Relaxed structures from a DFT study of a neutral C atom on Si's site in clean Si(001)-2×1, strained by −3.0% in its plane

They can include metastable forms, forms that only their symmetry keeps from distorting, and reference structures, such as a clean host or a free molecule. Many lattices were held, and may come from another functional. Learned potentials proposed many of the starting structures, and made any amorphous part.

A slab (1 C, 32 H and 223 Si atoms), relaxed in r2SCAN+rVV10 with the first 64 atoms held:
256
Lattice="14.9135 0 0 0 14.9135 0 0 0 32.5" pbc="T T F"
H 1.111 1.864 6
H 2.618 1.864 6
H 4.839 1.864 6
H 6.346 1.864 6
H 8.568 1.864 6
H 10.074 1.864 6
H 12.296 1.864 6
H 13.803 1.864 6
H 1.111 5.593 6
H 2.618 5.593 6
H 4.839 5.593 6
H 6.346 5.593 6
H 8.568 5.593 6
H 10.074 5.593 6
H 12.296 5.593 6
H 13.803 5.593 6
H 1.111 9.321 6
H 2.618 9.321 6
H 4.839 9.321 6
H 6.346 9.321 6
H 8.568 9.321 6
H 10.074 9.321 6
H 12.296 9.321 6
H 13.803 9.321 6
H 1.111 13.049 6
H 2.618 13.049 6
H 4.839 13.049 6
H 6.346 13.049 6
H 8.568 13.049 6
H 10.074 13.049 6
H 12.296 13.049 6
H 13.803 13.049 6
Si 0 1.864 6.993
Si 3.728 1.864 6.993
Si 7.457 1.864 6.993
Si 11.185 1.864 6.993
Si 0 5.593 6.993
Si 3.728 5.593 6.993
Si 7.457 5.593 6.993
Si 11.185 5.593 6.993
Si 0 9.321 6.993
Si 3.728 9.321 6.993
Si 7.457 9.321 6.993
Si 11.185 9.321 6.993
Si 0 13.049 6.993
Si 3.728 13.049 6.993
Si 7.457 13.049 6.993
Si 11.185 13.049 6.993
Si 0 0 8.38
Si 3.728 0 8.38
Si 7.457 0 8.38
Si 11.185 0 8.38
Si 0 3.728 8.38
Si 3.728 3.728 8.38
Si 7.457 3.728 8.38
Si 11.185 3.728 8.38
Si 0 7.457 8.38
Si 3.728 7.457 8.38
Si 7.457 7.457 8.38
Si 11.185 7.457 8.38
Si 0 11.185 8.38
Si 3.728 11.185 8.38
Si 7.457 11.185 8.38
Si 11.185 11.185 8.38
Si 1.865 0 9.772
Si 5.591 0 9.768
Si 9.322 0 9.762
Si 13.049 0 9.768
Si 1.864 3.729 9.763
Si 5.592 3.73 9.768
Si 9.321 3.729 9.76
Si 13.049 3.73 9.768
Si 1.865 7.457 9.764
Si 5.592 7.457 9.768
Si 9.322 7.457 9.761
Si 13.049 7.457 9.768
Si 1.864 11.185 9.763
Si 5.592 11.184 9.768
Si 9.321 11.185 9.76
Si 13.049 11.184 9.768
Si 9.321 1.866 11.144
Si 1.865 5.592 11.149
Si 9.321 5.592 11.143
Si 1.865 9.322 11.149
Si 9.321 9.321 11.143
Si 9.321 13.047 11.144
Si 1.864 1.872 11.156
Si 5.59 1.865 11.156
Si 13.05 1.865 11.156
Si 5.592 5.594 11.158
Si 13.048 5.594 11.158
Si 5.592 9.32 11.157
Si 13.048 9.32 11.157
Si 1.864 13.042 11.156
Si 5.59 13.049 11.156
Si 13.05 13.049 11.156
Si 0 1.873 12.546
Si 3.726 1.874 12.546
Si 7.462 1.865 12.534
Si 11.179 1.866 12.535
Si 0.004 5.594 12.539
Si 3.723 5.593 12.542
Si 7.464 5.594 12.536
Si 11.175 5.595 12.537
Si 0.004 9.319 12.539
Si 3.723 9.322 12.541
Si 7.464 9.319 12.535
Si 11.176 9.319 12.537
Si 0 13.04 12.546
Si 3.726 13.041 12.546
Si 7.462 13.048 12.534
Si 11.179 13.049 12.536
Si 0.007 0 13.92
Si 3.71 0.001 13.92
Si 7.463 0 13.918
Si 11.167 0.001 13.919
Si 0.001 3.74 13.939
Si 3.734 3.739 13.942
Si 7.471 3.729 13.921
Si 11.176 3.73 13.922
Si 0.001 7.457 13.928
Si 3.711 7.457 13.927
Si 7.465 7.457 13.924
Si 11.161 7.457 13.927
Si 0.001 11.173 13.939
Si 3.734 11.176 13.942
Si 7.471 11.184 13.921
Si 11.176 11.184 13.922
Si 1.858 0.001 15.329
Si 5.585 0.001 15.279
Si 9.314 0 15.327
Si 13.043 0 15.279
Si 1.867 3.73 15.331
Si 5.617 3.748 15.313
Si 9.324 3.723 15.326
Si 13.033 3.753 15.312
Si 1.855 7.457 15.332
Si 5.589 7.457 15.289
Si 9.311 7.457 15.341
Si 13.035 7.457 15.291
Si 1.867 11.184 15.331
Si 5.617 11.166 15.313
Si 9.324 11.19 15.326
Si 13.034 11.16 15.311
Si 1.863 1.864 16.724
Si 5.595 1.862 16.66
Si 9.32 1.861 16.724
Si 13.049 1.866 16.654
Si 1.858 5.592 16.725
Si 5.62 5.622 16.7
Si 9.315 5.581 16.725
Si 13.009 5.623 16.705
Si 1.858 9.322 16.725
Si 5.62 9.293 16.7
Si 9.316 9.332 16.725
Si 13.01 9.29 16.705
Si 13.05 13.048 16.654
Si 1.863 13.05 16.724
Si 5.596 13.053 16.659
Si 9.32 13.052 16.724
Si 3.762 1.863 18.074
Si 7.424 1.858 18.08
Si 11.222 1.86 18.07
Si 14.878 1.867 18.075
Si 3.758 5.595 18.074
Si 7.462 5.634 18.133
Si 11.163 5.638 18.139
Si 14.871 5.592 18.077
Si 3.758 9.319 18.074
Si 7.462 9.281 18.133
Si 11.164 9.274 18.139
Si 14.872 9.323 18.077
Si 14.878 13.048 18.075
Si 3.762 13.051 18.073
Si 7.424 13.057 18.079
Si 11.222 13.052 18.07
Si 11.212 3.724 19.45
Si 11.213 11.188 19.449
Si 3.813 0 19.46
Si 7.449 0 19.477
Si 11.285 -0.001 19.457
Si 14.89 0.001 19.456
Si 3.756 3.728 19.455
Si 7.374 3.726 19.454
Si 14.831 3.727 19.465
Si 3.826 7.457 19.454
Si 14.835 7.457 19.451
Si 3.756 11.187 19.456
Si 7.374 11.189 19.453
Si 14.832 11.188 19.465
Si 7.681 7.457 19.61
Si 10.964 7.457 19.631
Si 1.896 0.002 20.737
Si 9.385 -0.001 20.747
Si 1.838 3.732 20.74
Si 9.29 3.813 20.722
Si 1.875 7.458 20.733
C 9.306 7.457 20.685
Si 9.291 11.1 20.721
Si 1.839 11.186 20.741
Si 5.629 0 20.947
Si 5.557 3.73 20.943
Si 13.012 3.733 20.946
Si 5.691 7.457 20.909
Si 12.986 7.457 20.919
Si 5.557 11.184 20.943
Si 13.013 11.18 20.945
Si 13.095 0 20.951
Si 9.327 5.883 21.834
Si 9.328 9.031 21.833
Si 1.866 1.866 22.103
Si 9.338 1.918 22.103
Si 1.857 5.598 22.107
Si 1.858 9.319 22.106
Si 9.34 12.994 22.102
Si 1.867 13.052 22.105
Si 5.569 5.613 22.339
Si 13.05 5.608 22.349
Si 5.57 9.301 22.338
Si 13.05 9.305 22.348
Si 5.584 1.864 22.367
Si 13.054 1.866 22.369
Si 5.585 13.05 22.367
Si 13.055 13.046 22.369
Si 7.594 5.547 23.482
Si 11.023 5.789 23.483
Si 11.023 9.127 23.482
Si 7.595 9.367 23.482
Si 7.547 1.969 23.639
Si 7.549 12.943 23.638
Si 3.636 1.748 23.664
Si 11.115 1.754 23.682
Si 0.094 1.98 23.661
Si 0.077 5.48 23.66
Si 3.635 5.718 23.66
Si 3.636 9.198 23.66
Si 0.079 9.43 23.658
Si 0.094 12.929 23.663
Si 3.638 13.169 23.664
Si 11.116 13.161 23.682
Si 10.185 3.769 24.262
Si 10.186 11.147 24.262
Si 8.456 0 24.42
Si 2.737 3.734 24.4
Si 0.987 7.455 24.408
Si 8.493 7.457 24.362
Si 2.739 11.183 24.4
Si 0.992 14.911 24.41
Si 8.008 3.818 25.018
Si 8.009 11.096 25.019
Si 3.195 0.002 25.197
Si 10.658 0.001 25.205
Si 0.534 3.731 25.189
Si 3.191 7.458 25.2
Si 10.705 7.458 25.157
Si 0.536 11.178 25.189

A slab (1 C, 32 H and 223 Si atoms), relaxed in r2SCAN+rVV10 with the first 64 atoms held:
256
Lattice="14.9135 0 0 0 14.9135 0 0 0 32.5" pbc="T T F"
H 1.111 1.864 6
H 2.618 1.864 6
H 4.839 1.864 6
H 6.346 1.864 6
H 8.568 1.864 6
H 10.074 1.864 6
H 12.296 1.864 6
H 13.803 1.864 6
H 1.111 5.593 6
H 2.618 5.593 6
H 4.839 5.593 6
H 6.346 5.593 6
H 8.568 5.593 6
H 10.074 5.593 6
H 12.296 5.593 6
H 13.803 5.593 6
H 1.111 9.321 6
H 2.618 9.321 6
H 4.839 9.321 6
H 6.346 9.321 6
H 8.568 9.321 6
H 10.074 9.321 6
H 12.296 9.321 6
H 13.803 9.321 6
H 1.111 13.049 6
H 2.618 13.049 6
H 4.839 13.049 6
H 6.346 13.049 6
H 8.568 13.049 6
H 10.074 13.049 6
H 12.296 13.049 6
H 13.803 13.049 6
Si 0 1.864 6.993
Si 3.728 1.864 6.993
Si 7.457 1.864 6.993
Si 11.185 1.864 6.993
Si 0 5.593 6.993
Si 3.728 5.593 6.993
Si 7.457 5.593 6.993
Si 11.185 5.593 6.993
Si 0 9.321 6.993
Si 3.728 9.321 6.993
Si 7.457 9.321 6.993
Si 11.185 9.321 6.993
Si 0 13.049 6.993
Si 3.728 13.049 6.993
Si 7.457 13.049 6.993
Si 11.185 13.049 6.993
Si 0 0 8.38
Si 3.728 0 8.38
Si 7.457 0 8.38
Si 11.185 0 8.38
Si 0 3.728 8.38
Si 3.728 3.728 8.38
Si 7.457 3.728 8.38
Si 11.185 3.728 8.38
Si 0 7.457 8.38
Si 3.728 7.457 8.38
Si 7.457 7.457 8.38
Si 11.185 7.457 8.38
Si 0 11.185 8.38
Si 3.728 11.185 8.38
Si 7.457 11.185 8.38
Si 11.185 11.185 8.38
Si 1.865 0 9.772
Si 5.591 0 9.768
Si 9.321 0 9.762
Si 13.049 0 9.768
Si 1.864 3.729 9.763
Si 5.593 3.729 9.768
Si 9.321 3.729 9.76
Si 13.049 3.729 9.768
Si 1.864 7.457 9.764
Si 5.592 7.457 9.768
Si 9.321 7.457 9.76
Si 13.048 7.457 9.768
Si 1.864 11.185 9.763
Si 5.593 11.184 9.768
Si 9.321 11.185 9.76
Si 13.049 11.184 9.768
Si 9.321 1.866 11.144
Si 1.864 5.592 11.148
Si 9.321 5.593 11.143
Si 1.864 9.322 11.148
Si 9.321 9.321 11.142
Si 9.321 13.048 11.144
Si 1.864 1.872 11.155
Si 5.59 1.865 11.155
Si 13.05 1.865 11.156
Si 5.593 5.593 11.157
Si 13.048 5.594 11.157
Si 5.593 9.32 11.157
Si 13.048 9.32 11.157
Si 1.864 13.042 11.155
Si 5.59 13.048 11.155
Si 13.05 13.049 11.156
Si 0.001 1.872 12.545
Si 3.726 1.875 12.545
Si 7.461 1.865 12.534
Si 11.179 1.866 12.535
Si 0.004 5.592 12.539
Si 3.724 5.594 12.54
Si 7.465 5.594 12.535
Si 11.177 5.595 12.536
Si 0.004 9.32 12.539
Si 3.723 9.32 12.54
Si 7.465 9.319 12.535
Si 11.176 9.32 12.536
Si 0 13.04 12.545
Si 3.726 13.039 12.546
Si 7.461 13.048 12.534
Si 11.179 13.049 12.535
Si 0.013 0 13.919
Si 3.716 0 13.917
Si 7.469 0 13.917
Si 11.174 0.001 13.918
Si 3.725 3.741 13.94
Si 7.462 3.729 13.921
Si 11.168 3.73 13.921
Si 14.905 3.738 13.94
Si 0.013 7.456 13.926
Si 3.725 7.457 13.927
Si 7.477 7.456 13.924
Si 11.174 7.457 13.924
Si 3.725 11.173 13.94
Si 7.462 11.183 13.921
Si 11.168 11.185 13.921
Si 14.905 11.175 13.94
Si 1.866 0 15.327
Si 5.592 0 15.276
Si 9.322 0 15.326
Si 13.05 0.001 15.278
Si 1.857 3.73 15.33
Si 9.314 3.724 15.325
Si 13.023 3.749 15.312
Si 5.606 3.753 15.311
Si 1.87 7.457 15.33
Si 5.604 7.457 15.29
Si 9.327 7.457 15.34
Si 13.049 7.457 15.288
Si 1.857 11.183 15.33
Si 5.605 11.16 15.311
Si 9.314 11.19 15.325
Si 13.023 11.165 15.313
Si 1.861 1.864 16.722
Si 5.587 1.865 16.652
Si 9.318 1.862 16.722
Si 13.042 1.862 16.658
Si 1.868 5.593 16.723
Si 5.631 5.624 16.704
Si 9.325 5.581 16.723
Si 13.019 5.622 16.699
Si 1.868 9.32 16.724
Si 5.631 9.29 16.704
Si 9.325 9.332 16.723
Si 13.018 9.292 16.7
Si 1.86 13.049 16.722
Si 5.587 13.049 16.652
Si 9.318 13.052 16.722
Si 13.042 13.052 16.658
Si 3.758 1.866 18.072
Si 7.415 1.862 18.067
Si 11.213 1.857 18.077
Si 14.875 1.863 18.072
Si 3.768 5.592 18.076
Si 7.478 5.64 18.137
Si 11.177 5.633 18.133
Si 14.881 5.595 18.072
Si 3.768 9.321 18.076
Si 7.477 9.275 18.138
Si 11.176 9.28 18.133
Si 14.88 9.319 18.073
Si 3.758 13.047 18.072
Si 7.415 13.053 18.067
Si 11.213 13.056 18.077
Si 14.875 13.051 18.072
Si 7.426 3.726 19.446
Si 7.427 11.19 19.446
Si 3.747 0 19.453
Si 7.355 0 19.453
Si 11.19 0 19.474
Si 14.825 0 19.458
Si 3.808 3.726 19.462
Si 11.266 3.725 19.453
Si 14.884 3.728 19.453
Si 3.81 7.456 19.452
Si 14.82 7.457 19.452
Si 3.807 11.187 19.461
Si 11.266 11.189 19.453
Si 14.883 11.186 19.453
Si 7.682 7.457 19.631
Si 10.963 7.456 19.611
Si 1.829 0.001 20.736
Si 9.254 0 20.745
Si 1.888 3.733 20.738
Si 9.348 3.814 20.718
Si 1.856 7.457 20.733
C 9.339 7.457 20.686
Si 9.348 11.101 20.718
Si 1.888 11.185 20.738
Si 5.544 0 20.946
Si 13.01 0 20.945
Si 5.627 3.733 20.942
Si 13.084 3.731 20.942
Si 5.66 7.457 20.918
Si 12.955 7.456 20.908
Si 5.627 11.182 20.941
Si 13.084 11.184 20.942
Si 9.316 5.882 21.832
Si 9.316 9.033 21.831
Si 1.859 1.866 22.1
Si 9.3 1.92 22.099
Si 1.871 5.597 22.106
Si 1.871 9.319 22.104
Si 9.302 12.995 22.101
Si 1.86 13.05 22.102
Si 5.593 5.607 22.346
Si 13.074 5.613 22.337
Si 5.592 9.307 22.345
Si 13.074 9.301 22.337
Si 5.586 1.866 22.365
Si 13.056 1.865 22.365
Si 5.586 13.048 22.365
Si 13.057 13.049 22.365
Si 11.049 5.547 23.482
Si 7.62 5.789 23.48
Si 7.619 9.127 23.478
Si 11.048 9.367 23.48
Si 11.092 1.97 23.634
Si 11.094 12.944 23.636
Si 0.092 1.747 23.663
Si 7.525 1.756 23.678
Si 3.633 1.982 23.656
Si 3.652 5.479 23.657
Si 0.094 5.718 23.662
Si 0.094 9.195 23.661
Si 3.651 9.434 23.655
Si 3.634 12.93 23.658
Si 0.092 13.166 23.664
Si 7.525 13.16 23.68
Si 8.456 3.769 24.264
Si 8.457 11.147 24.262
Si 2.739 -0.001 24.405
Si 10.184 0 24.415
Si 0.99 3.732 24.401
Si 2.748 7.456 24.406
Si 10.155 7.457 24.368
Si 0.991 11.18 24.401
Si 10.635 3.816 25.017
Si 10.635 11.096 25.017
Si 0.539 0 25.195
Si 7.984 0.002 25.201
Si 3.194 3.731 25.186
Si 0.547 7.457 25.201
Si 7.939 7.459 25.153
Si 3.194 11.18 25.187

A slab (1 C, 32 H and 223 Si atoms), relaxed in r2SCAN+rVV10 with the first 64 atoms held:
256
Lattice="14.9135 0 0 0 14.9135 0 0 0 32.5" pbc="T T F"
H 1.111 1.864 6
H 2.618 1.864 6
H 4.839 1.864 6
H 6.346 1.864 6
H 8.568 1.864 6
H 10.074 1.864 6
H 12.296 1.864 6
H 13.803 1.864 6
H 1.111 5.593 6
H 2.618 5.593 6
H 4.839 5.593 6
H 6.346 5.593 6
H 8.568 5.593 6
H 10.074 5.593 6
H 12.296 5.593 6
H 13.803 5.593 6
H 1.111 9.321 6
H 2.618 9.321 6
H 4.839 9.321 6
H 6.346 9.321 6
H 8.568 9.321 6
H 10.074 9.321 6
H 12.296 9.321 6
H 13.803 9.321 6
H 1.111 13.049 6
H 2.618 13.049 6
H 4.839 13.049 6
H 6.346 13.049 6
H 8.568 13.049 6
H 10.074 13.049 6
H 12.296 13.049 6
H 13.803 13.049 6
Si 0 1.864 6.993
Si 3.728 1.864 6.993
Si 7.457 1.864 6.993
Si 11.185 1.864 6.993
Si 0 5.593 6.993
Si 3.728 5.593 6.993
Si 7.457 5.593 6.993
Si 11.185 5.593 6.993
Si 0 9.321 6.993
Si 3.728 9.321 6.993
Si 7.457 9.321 6.993
Si 11.185 9.321 6.993
Si 0 13.049 6.993
Si 3.728 13.049 6.993
Si 7.457 13.049 6.993
Si 11.185 13.049 6.993
Si 0 0 8.38
Si 3.728 0 8.38
Si 7.457 0 8.38
Si 11.185 0 8.38
Si 0 3.728 8.38
Si 3.728 3.728 8.38
Si 7.457 3.728 8.38
Si 11.185 3.728 8.38
Si 0 7.457 8.38
Si 3.728 7.457 8.38
Si 7.457 7.457 8.38
Si 11.185 7.457 8.38
Si 0 11.185 8.38
Si 3.728 11.185 8.38
Si 7.457 11.185 8.38
Si 11.185 11.185 8.38
Si 1.868 0.01 9.766
Si 5.591 0.002 9.767
Si 9.323 0.003 9.76
Si 13.045 0.009 9.773
Si 1.866 3.73 9.762
Si 5.593 3.73 9.768
Si 9.321 3.73 9.759
Si 13.047 3.73 9.769
Si 1.867 7.456 9.762
Si 5.592 7.454 9.767
Si 9.322 7.455 9.76
Si 13.047 7.457 9.769
Si 1.867 11.176 9.767
Si 5.591 11.182 9.768
Si 9.322 11.182 9.76
Si 13.046 11.177 9.773
Si 9.322 1.868 11.142
Si 1.87 5.593 11.146
Si 9.32 5.592 11.143
Si 9.322 9.317 11.142
Si 9.322 13.049 11.135
Si 1.863 13.05 11.135
Si 13.049 13.05 11.149
Si 1.877 1.877 11.159
Si 5.591 1.867 11.156
Si 13.036 1.876 11.171
Si 5.596 5.592 11.159
Si 13.046 5.593 11.159
Si 1.878 9.308 11.16
Si 5.591 9.317 11.156
Si 13.036 9.311 11.17
Si 5.591 13.049 11.15
Si 0.007 1.869 12.532
Si 7.465 1.864 12.529
Si 0.009 5.593 12.53
Si 3.727 5.592 12.542
Si 7.467 5.591 12.539
Si 11.172 5.594 12.541
Si 0.006 9.316 12.533
Si 7.465 9.318 12.53
Si 7.466 13.049 12.524
Si 0.008 13.051 12.527
Si 3.718 13.051 12.526
Si 11.178 13.051 12.526
Si 3.74 1.891 12.562
Si 11.158 1.891 12.56
Si 3.74 9.295 12.563
Si 11.159 9.298 12.56
Si 0.007 0.002 13.912
Si 3.709 0.003 13.911
Si 11.166 0.003 13.911
Si 0.016 3.733 13.917
Si 7.475 3.723 13.921
Si 0.006 7.453 13.918
Si 7.465 7.459 13.921
Si 0.017 11.185 13.911
Si 3.719 11.185 13.91
Si 7.476 11.186 13.908
Si 11.176 11.186 13.911
Si 7.467 14.911 13.908
Si 3.758 3.762 13.967
Si 11.141 3.761 13.964
Si 3.749 7.423 13.967
Si 11.132 7.427 13.964
Si 1.858 0.003 15.321
Si 5.588 0 15.263
Si 9.316 -0.001 15.32
Si 13.042 0.005 15.269
Si 1.873 3.731 15.325
Si 13.049 3.734 15.277
Si 5.652 3.782 15.347
Si 5.64 7.398 15.347
Si 1.861 7.456 15.325
Si 13.037 7.453 15.277
Si 1.869 11.185 15.319
Si 5.598 11.186 15.262
Si 9.327 11.186 15.318
Si 13.053 11.184 15.269
Si 9.275 3.777 15.393
Si 9.264 7.407 15.393
Si 5.6 1.863 16.637
Si 13.048 1.867 16.648
Si 5.595 9.32 16.632
Si 13.046 9.321 16.646
Si 5.59 13.049 16.635
Si 13.047 13.051 16.638
Si 1.866 1.866 16.718
Si 9.323 1.864 16.711
Si 1.897 5.594 16.714
Si 12.996 5.593 16.651
Si 1.864 9.323 16.716
Si 9.32 9.321 16.709
Si 9.322 13.049 16.713
Si 1.862 13.051 16.711
Si 5.855 5.589 16.85
Si 9.053 5.592 16.905
C 7.423 5.591 18.043
Si 7.419 9.237 18.046
Si 3.771 1.866 18.059
Si 7.425 1.95 18.053
Si 11.22 1.869 18.069
Si 14.877 1.871 18.067
Si 3.838 5.593 18.054
Si 11.127 5.594 18.066
Si 14.869 5.597 18.053
Si 3.769 9.314 18.057
Si 11.218 9.313 18.067
Si 14.876 9.327 18.065
Si 7.417 13.047 18.052
Si 3.763 13.052 18.055
Si 11.223 13.052 18.061
Si 14.875 13.053 18.057
Si 7.4 4.003 19.224
Si 7.429 7.182 19.209
Si 3.812 0.001 19.442
Si 7.427 0.038 19.424
Si 14.88 0.001 19.443
Si 3.76 3.736 19.436
Si 14.833 3.741 19.446
Si 3.804 7.448 19.444
Si 14.877 7.456 19.44
Si 7.376 11.143 19.424
Si 3.763 11.184 19.432
Si 11.225 11.186 19.441
Si 14.832 11.194 19.446
Si 11.273 0 19.452
Si 11.223 3.736 19.452
Si 11.266 7.448 19.456
Si 9.248 3.779 20.639
Si 9.282 7.386 20.621
Si 1.891 -0.001 20.713
Si 1.84 3.739 20.715
Si 1.885 7.452 20.716
Si 1.842 11.189 20.711
Si 9.291 11.178 20.697
Si 9.342 14.901 20.707
Si 5.624 3.795 20.829
Si 5.686 7.397 20.83
Si 5.636 0.006 20.916
Si 13.088 0.002 20.944
Si 13.025 3.741 20.94
Si 13.086 7.457 20.94
Si 5.569 11.181 20.912
Si 13.022 11.193 20.938
Si 9.272 1.892 22.005
Si 9.266 9.268 21.984
Si 1.857 1.87 22.067
Si 1.864 5.594 22.092
Si 9.327 5.588 22.077
Si 1.853 9.322 22.069
Si 1.876 13.05 22.082
Si 9.323 13.034 22.082
Si 5.626 1.914 22.268
Si 5.594 5.597 22.326
Si 5.624 9.278 22.269
Si 5.609 13.049 22.333
Si 13.057 1.876 22.352
Si 13.056 5.599 22.372
Si 13.048 9.325 22.351
Si 13.063 13.053 22.373
Si 11.038 9.208 23.546
Si 3.667 1.792 23.571
Si 11.056 1.802 23.563
Si 0.101 1.978 23.645
Si 7.543 1.988 23.601
Si 7.541 5.466 23.626
Si 3.652 5.731 23.633
Si 11.094 5.748 23.649
Si 3.662 9.192 23.575
Si 0.094 9.431 23.642
Si 7.546 9.409 23.589
Si 7.547 12.921 23.638
Si 3.665 13.183 23.624
Si 0.098 5.47 23.662
Si 0.117 12.926 23.656
Si 11.101 13.189 23.653
Si 2.79 11.185 24.345
Si 10.166 11.203 24.335
Si 1.027 0.002 24.375
Si 8.432 0.004 24.352
Si 2.755 3.749 24.367
Si 10.166 3.771 24.357
Si 8.45 7.441 24.367
Si 1.008 7.454 24.384
Si 3.245 0.043 25.125
Si 10.631 0.066 25.116
Si 7.979 11.15 25.135
Si 0.561 3.718 25.183
Si 7.972 3.72 25.158
Si 3.219 7.485 25.154
Si 10.649 7.51 25.158
Si 0.596 11.169 25.168
